Relaxed surfaces of Te4PtAu (P-3m1)

Miller indices refer to the conventional cell with roughly a = 4.1 Å, c = 20.7 Å. A slab's termination, or an adsorbate's site, needn't be the most stable one. Unless it was free, the lattice is the bulk crystal's, which may come from another functional.

A (0001) slab (2 Au, 2 Pt and 8 Te atoms), relaxed in r2SCAN+D4:
12
Lattice="4.0909 0 0 -2.0455 3.5429 0 0 0 32.7239" pbc="T T F"
Te 0 2.362 7.094
Pt 0 0 8.442
Te 2.045 1.181 9.781
Te 0 2.362 12.243
Au 0 0 13.689
Te 2.045 1.181 15.295
Te 0 2.362 17.429
Au 0 0 19.034
Te 2.045 1.181 20.481
Te 0 2.362 22.943
Pt 0 0 24.282
Te 2.045 1.181 25.63
